Relaxed point defects in PbSn3Te4 (Pm-3m)

Each is one defect in a periodic cell, named by the atoms that it adds and removes. Nearby atoms may have rearranged, and its site needn't be the most stable one. Unless it was free, the lattice is the bulk crystal's, which may come from another functional.

One Sn vacancy (Pb8Sn23Te32), relaxed in r2SCAN+rVV10:
63
Lattice="12.7497 0 0 0 12.7497 0 12.7497 12.7497 12.7497" pbc="T T T"
Pb 6.394 0.016 0.007
Pb 12.763 0.051 0.041
Te 6.303 3.187 0.025
Te 12.699 3.187 0.002
Pb 12.763 6.324 0.041
Te 3.166 6.374 0.044
Pb 6.394 6.359 0.007
Te 9.545 6.375 0.038
Te 6.313 9.562 0.04
Te 12.694 9.562 0.028
Te 9.545 12.75 0.038
Te 3.166 12.751 0.044
Sn 3.225 6.312 3.142
Sn 9.707 6.318 3.146
Sn 6.395 9.562 3.141
Sn 3.225 12.812 3.142
Sn 9.707 12.807 3.146
Sn 6.353 3.187 3.159
Te 6.308 6.389 3.205
Te 12.704 6.414 3.205
Te 9.504 9.562 3.221
Sn 12.765 9.562 3.169
Te 15.902 9.562 3.228
Te 6.308 12.735 3.205
Te 12.704 12.711 3.205
Te 9.499 15.937 3.209
Te 15.905 15.937 3.22
Sn 15.956 15.937 6.238
Pb 12.755 6.327 6.321
Sn 9.635 9.562 6.314
Sn 15.977 9.562 6.308
Pb 12.755 12.798 6.321
Sn 9.695 15.937 6.25
Pb 6.385 6.359 6.354
Te 12.698 9.562 6.427
Te 19.067 9.562 6.426
Te 9.539 12.75 6.411
Pb 6.385 12.765 6.354
Te 15.911 12.75 6.417
Te 12.713 15.937 6.434
Te 19.067 15.937 6.43
Te 9.539 19.124 6.411
Te 15.911 19.124 6.417
Sn 12.792 9.562 9.54
Sn 19.167 9.562 9.514
Sn 9.645 12.767 9.517
Sn 15.988 12.769 9.512
Sn 19.15 15.937 9.524
Sn 9.645 19.107 9.517
Sn 15.988 19.105 9.512
Te 12.695 12.735 9.585
Te 19.064 12.745 9.582
Sn 12.769 15.937 9.578
Te 15.905 15.937 9.615
Te 22.255 15.937 9.6
Te 12.695 19.139 9.585
Te 19.064 19.13 9.582
Te 15.89 22.312 9.608
Te 22.257 22.312 9.6
Sn 15.972 15.937 12.73
Sn 22.456 15.937 12.734
Sn 15.984 22.312 12.724
Sn 22.395 22.312 12.726

In in place of one Sn atom (InPb6Sn17Te24, charge +1), relaxed in r2SCAN+rVV10:
48
Lattice="-6.3748 -6.3748 6.3748 -6.3748 6.3748 6.3748 -6.3748 0 -12.7497" pbc="T T T"
Te -6.366 0.09 -9.627
Te -9.596 0.121 -6.525
Pb -6.453 -0.057 -6.382
Te -12.647 3.244 -6.434
Sn -9.533 -3.305 -6.336
Te -12.685 -3.115 -6.278
Sn -9.532 3.062 -6.295
Te -9.652 -3.051 -3.317
Te -12.759 0.07 -3.283
Te -6.366 0.124 -3.26
Sn -3.228 -0.16 -3.155
Sn -9.606 -0.094 -3.191
Te -9.441 3.341 -3.19
Te -15.706 -3.062 -3.138
Sn -15.963 -0.121 -3.114
Sn -12.811 3.095 -3.08
In -12.73 -3.367 -3.022
Sn -6.494 -3.319 -3.021
Sn -6.377 3.072 -3.041
Te -9.612 0.104 -0.163
Te -9.595 -6.248 -0.086
Te -12.61 -3.113 -0.077
Pb -6.453 -0.076 -0.052
Te -15.982 0.125 -0.1
Te -3.236 0.131 -0.114
Te -12.662 3.25 -0.054
Te -6.254 -3.145 -0.047
Pb -12.813 -0.04 -0.023
Te -6.297 3.246 -0.01
Sn -9.521 -3.302 0.149
Sn -9.551 3.033 0.067
Te -3.139 -3.067 3.08
Te -12.776 0.141 3.103
Te -6.421 0.134 3.09
Te -9.502 3.284 3.144
Te -9.473 -3.045 3.189
Sn -15.947 -0.124 3.247
Sn -9.599 -0.084 3.234
Sn -3.263 -0.114 3.181
Sn -6.43 3.073 3.3
Sn -6.415 -3.327 3.381
Te -9.596 0.108 6.234
Pb -12.805 -0.063 6.347
Pb -6.435 -0.05 6.314
Pb -6.446 6.305 6.331
Sn -9.521 3.049 6.423
Sn -9.542 -3.311 6.51
Te -12.77 0.113 9.483

In in place of one Sn atom (InPb6Sn17Te24, atomic moments summing to 0.6 μB), relaxed in r2SCAN+rVV10:
48
Lattice="-6.3748 -6.3748 6.3748 -6.3748 6.3748 6.3748 -6.3748 0 -12.7497" pbc="T T T"
Te -6.352 0.088 -9.621
Te -9.574 0.113 -6.496
Te -12.696 -3.13 -6.4
Pb -6.422 -0.068 -6.372
Sn -9.569 -3.309 -6.298
Sn -9.587 3.065 -6.291
Te -9.558 -3.062 -3.28
Te -12.736 0.092 -3.253
Te -15.89 -3.067 -3.207
Sn -9.593 -0.113 -3.153
Te -6.353 0.122 -3.237
Te -9.506 3.305 -3.229
In -12.738 -3.267 -3.077
Sn -3.231 -0.162 -3.138
Sn -15.983 -0.117 -3.111
Sn -12.772 3.11 -3.102
Sn -6.356 3.077 -3.122
Te -9.578 -6.257 -0.086
Te -6.305 -3.137 -0.086
Te -15.961 0.114 -0.099
Te -9.58 0.103 -0.126
Te -3.213 0.119 -0.113
Te -12.685 3.238 -0.084
Te -12.664 -3.129 -0.004
Pb -12.79 -0.064 0.017
Pb -6.417 -0.077 0.006
Te -6.312 3.241 -0.037
Sn -9.578 -3.306 0.107
Sn -9.59 3.055 0.082
Te -3.166 -3.067 3.087
Te -12.743 0.124 3.125
Te -6.358 0.125 3.123
Te -9.528 3.305 3.115
Te -9.519 -3.06 3.158
Sn -9.601 -0.075 3.247
Sn -3.222 -0.122 3.224
Sn -6.342 3.07 3.246
Sn -6.378 -3.301 3.335
Sn -15.976 -0.116 3.25
Sn -12.788 3.071 3.286
Te -9.576 0.108 6.257
Te -6.307 3.244 6.295
Pb -12.783 -0.065 6.389
Pb -6.408 -0.067 6.366
Sn -9.57 3.063 6.423
Pb -6.419 6.307 6.398
Sn -9.594 -3.309 6.487
Te -12.742 0.117 9.514

In in place of one Sn atom (InPb6Sn17Te24, charge -1), relaxed in r2SCAN+rVV10:
48
Lattice="-6.3748 -6.3748 6.3748 -6.3748 6.3748 6.3748 -6.3748 0 -12.7497" pbc="T T T"
Pb -6.402 -0.081 -12.485
Sn -9.528 -0.145 -9.346
Te -6.509 0.056 -9.192
Sn -9.498 -3.302 -6.602
Sn -9.53 3.079 -6.567
Pb -6.408 -0.141 -6.155
Pb -12.77 -0.139 -6.12
Te -3.272 0.126 -5.906
Te -9.637 0.153 -5.895
Te -9.395 -3.048 -3.693
Te -9.454 3.329 -3.646
In -12.688 -3.271 -3.532
Sn -12.735 3.111 -3.354
Sn -6.353 3.074 -3.4
Sn -15.925 -0.159 -2.974
Sn -3.191 -0.154 -2.98
Sn -9.553 -0.143 -2.976
Te -6.514 0.144 -2.817
Te -12.894 0.157 -2.816
Te -6.242 -3.119 -0.499
Te -12.627 -3.164 -0.448
Te -12.594 3.203 -0.409
Te -6.242 3.255 -0.425
Sn -9.599 -3.325 -0.225
Sn -9.538 3.047 -0.177
Pb -12.77 -0.193 0.239
Pb -6.403 -0.144 0.252
Te -9.639 0.127 0.475
Te -3.271 0.137 0.472
Te -16.012 0.156 0.468
Te -9.455 -3.061 2.697
Te -9.438 3.31 2.731
Sn -6.357 -3.353 2.92
Sn -12.719 3.035 2.937
Sn -6.319 3.067 2.998
Sn -15.96 -0.117 3.397
Sn -9.547 -0.135 3.403
Te -12.889 0.111 3.546
Te -6.503 0.129 3.576
Te -6.212 -3.114 5.837
Te -6.24 3.282 5.948
Sn -9.54 3.068 6.145
Sn -9.567 -3.311 6.187
Pb -12.773 -0.114 6.612
Te -9.646 0.144 6.844
Te -9.496 -3.069 9.094
Te -9.452 3.305 9.057
Te -12.897 0.105 9.936

One interstitial H atom (HPb6Sn18Te24, charge +1), loosely relaxed in r2SCAN+rVV10:
49
Lattice="-6.3748 -6.3748 6.3748 -6.3748 6.3748 6.3748 -6.3748 0 -12.7497" pbc="T T T"
Te -6.305 0.128 -9.942
Te -9.709 3.324 -9.108
Te -9.698 -3.076 -9.035
Te -9.482 0.132 -6.874
Pb -6.333 -0.091 -6.654
Sn -9.547 3.047 -6.17
Sn -9.593 -3.338 -6.136
Te -12.96 -3.113 -5.935
Te -12.868 3.242 -5.933
Te -12.588 0.078 -3.568
Te -6.237 0.136 -3.575
Sn -3.15 -0.109 -3.391
Sn -9.486 -0.02 -3.391
Sn -13.113 -3.379 -3.072
Sn -12.774 2.994 -3.015
Sn -6.386 3.055 -3.046
Te -9.702 3.386 -2.771
H -11.157 -3.053 -2.744
Te -9.307 -2.969 -2.609
Te -15.858 0.131 -0.473
Te -3.113 0.126 -0.486
Te -9.483 0.213 -0.485
Pb -12.705 -0.104 -0.294
Pb -6.344 -0.116 -0.286
Sn -9.597 3.131 0.139
Sn -9.514 -3.309 0.309
Te -12.868 -3.102 0.395
Te -12.91 3.271 0.439
Te -6.548 3.279 0.379
Te -6.488 -3.104 0.518
Te -12.629 0.124 2.798
Te -6.275 0.124 2.791
Sn -3.214 -0.188 2.975
Sn -15.946 -0.057 2.968
Sn -9.558 -0.143 2.972
Sn -12.572 3.02 3.298
Sn -6.429 3.031 3.279
Sn -6.4 -3.374 3.422
Te -9.689 -3.063 3.654
Te -9.589 3.315 3.67
Te -9.484 0.129 5.883
Te -15.858 0.184 5.884
Pb -12.709 -0.068 6.088
Pb -6.334 -0.097 6.093
Pb -6.349 6.247 6.092
Sn -9.623 -3.332 6.549
Sn -9.541 3.034 6.591
Te -12.614 0.1 9.185
Sn -9.537 -0.083 9.358

One interstitial H atom (HPb6Sn18Te24, charge -1), loosely relaxed in r2SCAN+rVV10:
49
Lattice="-6.3748 -6.3748 6.3748 -6.3748 6.3748 6.3748 -6.3748 0 -12.7497" pbc="T T T"
Pb -6.373 -0.066 -12.533
Sn -9.541 0.069 -9.327
Te -6.505 -0.105 -9.216
Sn -9.481 -3.088 -6.592
Sn -9.531 3.266 -6.508
Pb -6.488 0.163 -6.105
Pb -12.92 -0.012 -6.014
Te -9.738 -0.179 -5.894
Te -3.352 -0.145 -5.905
H -13.67 -1.738 -4.946
Te -9.433 -3.319 -3.676
Sn -12.917 -2.849 -3.674
Te -9.402 3.032 -3.584
Sn -6.401 -3.027 -3.39
Sn -12.696 3.322 -3.319
Sn -15.936 0.144 -2.985
Sn -9.584 0.109 -2.959
Sn -3.186 0.118 -2.979
Te -6.51 -0.106 -2.816
Te -12.863 -0.008 -2.69
Te -6.231 -3.254 -0.467
Te -12.637 -3.233 -0.356
Te -6.157 3.109 -0.362
Te -12.52 3.152 -0.37
Sn -9.634 -3.081 -0.169
Sn -9.526 3.323 -0.165
Pb -12.769 0.13 0.327
Pb -6.407 0.113 0.292
Te -15.994 -0.181 0.478
Te -9.64 -0.155 0.488
Te -3.275 -0.159 0.484
Te -9.414 -3.34 2.766
Te -9.434 3.024 2.755
Te -3.142 3.001 2.82
Sn -6.326 -3.085 2.94
Sn -12.699 -3.077 2.992
Sn -6.392 3.265 3.006
Sn -9.573 0.1 3.413
Sn -15.941 0.154 3.383
Te -12.895 -0.152 3.588
Te -6.524 -0.191 3.612
Te -6.06 -3.484 5.795
Te -6.233 3.078 5.987
Sn -9.532 3.301 6.168
Sn -9.54 -3.064 6.264
Pb -12.876 0.131 6.64
Te -9.755 -0.14 6.849
Te -9.389 3.042 9.089
Te -12.89 -0.185 9.876

One Te vacancy (Pb8Sn24Te31), relaxed in r2SCAN+rVV10:
63
Lattice="12.7497 0 0 0 12.7497 0 12.7497 12.7497 12.7497" pbc="T T T"
Pb 6.362 0.019 0.018
Pb 12.735 0.037 0.036
Pb 6.344 6.396 0.036
Pb 12.736 6.395 0.036
Sn 9.516 9.614 0.013
Te 9.444 3.116 3.115
Te 9.621 9.51 3.124
Te 3.265 9.686 3.115
Sn 6.512 3.222 3.222
Te 6.466 6.32 3.176
Te 12.824 6.307 3.194
Sn 9.453 6.369 3.242
Sn 6.411 9.616 3.241
Sn 12.762 9.678 3.242
Sn 15.908 12.619 3.222
Te 6.47 12.661 3.17
Sn 9.514 12.72 3.241
Te 12.811 12.665 3.176
Sn 13.359 3.394 3.393
Sn 15.737 5.772 3.393
Sn 15.737 16.144 5.771
Te 9.574 6.305 6.304
Te 15.936 6.307 6.306
Te 6.454 9.547 6.312
Te 12.826 9.556 6.304
Te 9.584 12.677 6.312
Te 15.954 12.665 6.319
Te 6.466 15.926 6.319
Te 12.824 15.945 6.306
Pb 12.696 6.435 6.434
Pb 19.094 6.395 6.394
Sn 9.506 9.624 6.395
Sn 15.888 9.678 6.368
Pb 12.736 12.787 6.394
Pb 19.094 12.787 6.395
Sn 9.453 15.992 6.368
Te 9.625 9.506 9.505
Te 16.006 9.51 9.509
Te 12.818 12.677 9.546
Te 19.198 12.682 9.543
Te 9.621 15.875 9.509
Te 19.203 19.063 9.546
Sn 12.735 9.624 9.623
Sn 19.117 9.614 9.614
Sn 15.889 12.72 9.616
Sn 22.266 12.763 9.614
Sn 19.161 15.991 9.616
Te 12.826 19.054 9.556
Sn 22.256 19.146 9.623
Te 16.015 15.866 9.686
Sn 12.762 15.992 9.677
Sn 15.888 19.119 9.677
Sn 15.908 15.972 12.618
Te 15.96 12.661 12.66
Te 22.336 12.682 12.682
Te 12.811 15.926 12.664
Te 19.22 15.921 12.66
Sn 22.264 15.991 12.719
Te 15.954 19.07 12.664
Te 22.334 19.063 12.676
Te 12.818 22.296 12.676
Te 19.198 22.294 12.682
Sn 15.889 22.366 12.719

One Pb vacancy (Pb7Sn24Te32), relaxed in r2SCAN+rVV10:
63
Lattice="12.7497 0 0 0 12.7497 0 12.7497 12.7497 12.7497" pbc="T T T"
Pb 6.349 0.001 0
Te 12.696 3.088 0
Sn 3.211 3.211 0
Te 6.286 3.167 0
Sn 9.709 3.202 0
Pb 0.001 6.349 0
Te 3.167 6.286 0
Te 9.528 6.313 0
Pb 6.382 6.382 0
Te 6.313 9.528 0
Te 12.711 9.553 0
Sn 3.202 9.709 0
Sn 9.698 9.698 0
Te 3.088 12.696 0
Te 9.553 12.711 0
Sn 12.784 3.209 3.118
Sn 12.78 9.707 3.119
Te 12.707 12.707 3.145
Sn 3.209 12.784 3.118
Sn 9.707 12.78 3.119
Sn 6.415 3.243 3.17
Te 6.308 6.308 3.188
Te 12.688 6.301 3.194
Sn 3.243 6.415 3.17
Sn 9.653 6.407 3.169
Te 9.52 9.52 3.185
Te 15.889 9.519 3.185
Sn 6.407 9.653 3.169
Te 6.301 12.688 3.194
Te 9.519 15.889 3.185
Te 15.888 15.888 3.184
Pb 6.407 6.407 6.375
Pb 12.784 6.386 6.375
Te 12.681 9.534 6.375
Sn 9.645 9.645 6.375
Te 19.055 9.554 6.375
Sn 15.984 9.663 6.375
Te 9.534 12.681 6.375
Te 15.921 12.691 6.375
Pb 6.386 12.784 6.375
Pb 12.756 12.756 6.375
Te 12.691 15.921 6.375
Te 19.059 15.931 6.375
Sn 9.663 15.984 6.375
Sn 15.998 15.998 6.375
Te 9.554 19.055 6.375
Te 15.931 19.059 6.375
Sn 12.78 9.707 9.631
Sn 19.157 9.653 9.581
Te 12.707 12.707 9.605
Te 19.051 12.688 9.556
Sn 9.707 12.78 9.631
Sn 15.959 12.784 9.631
Te 15.888 15.888 9.566
Te 22.268 15.889 9.565
Sn 12.784 15.959 9.631
Sn 19.164 15.992 9.58
Te 12.688 19.051 9.556
Te 19.058 19.058 9.561
Sn 9.653 19.157 9.581
Sn 15.992 19.164 9.58
Te 15.889 22.268 9.565
Te 22.27 22.27 9.564

Sb in place of one Te atom (Pb6SbSn18Te23, charge -1), loosely relaxed in r2SCAN+rVV10:
48
Lattice="-6.3748 -6.3748 6.3748 -6.3748 6.3748 6.3748 -6.3748 0 -12.7497" pbc="T T T"
Sn -9.557 -0.138 -9.346
Te -6.486 0.126 -9.157
Sn -9.541 3.046 -6.585
Sn -9.545 -3.301 -6.508
Pb -12.781 -0.114 -6.1
Pb -6.421 -0.141 -6.089
Pb -12.789 6.257 -6.105
Te -3.281 0.17 -5.881
Te -9.653 0.142 -5.848
Te -9.448 3.359 -3.711
Sb -9.507 -3.117 -3.619
Sn -12.619 -3.335 -3.367
Sn -12.728 3.036 -3.412
Sn -6.399 3.046 -3.397
Sn -3.216 -0.174 -2.974
Sn -15.945 -0.138 -2.973
Sn -9.58 -0.219 -2.946
Te -12.892 0.132 -2.803
Te -6.518 0.148 -2.774
Te -12.604 -3.108 -0.452
Te -6.256 -3.092 -0.497
Te -12.628 3.26 -0.503
Te -6.252 3.274 -0.492
Sn -9.547 -3.296 -0.201
Sn -9.548 3.053 -0.25
Pb -12.8 -0.107 0.264
Pb -6.412 -0.122 0.264
Te -16.037 0.149 0.477
Te -9.655 0.158 0.49
Te -3.276 0.186 0.503
Te -9.431 3.327 2.645
Te -9.45 -3.035 2.731
Sn -6.344 3.059 2.936
Sn -6.383 -3.324 2.997
Sn -12.885 3.039 2.964
Sn -15.945 -0.077 3.387
Sn -9.567 -0.119 3.405
Te -12.88 0.122 3.588
Te -6.501 0.135 3.58
Te -6.253 -3.096 5.908
Te -6.246 3.274 5.871
Sn -9.541 3.072 6.134
Sn -9.549 -3.273 6.184
Pb -12.791 -0.102 6.643
Te -9.65 0.174 6.878
Te -9.432 3.335 9.035
Te -9.455 -3.031 9.072
Te -12.9 0.14 9.967
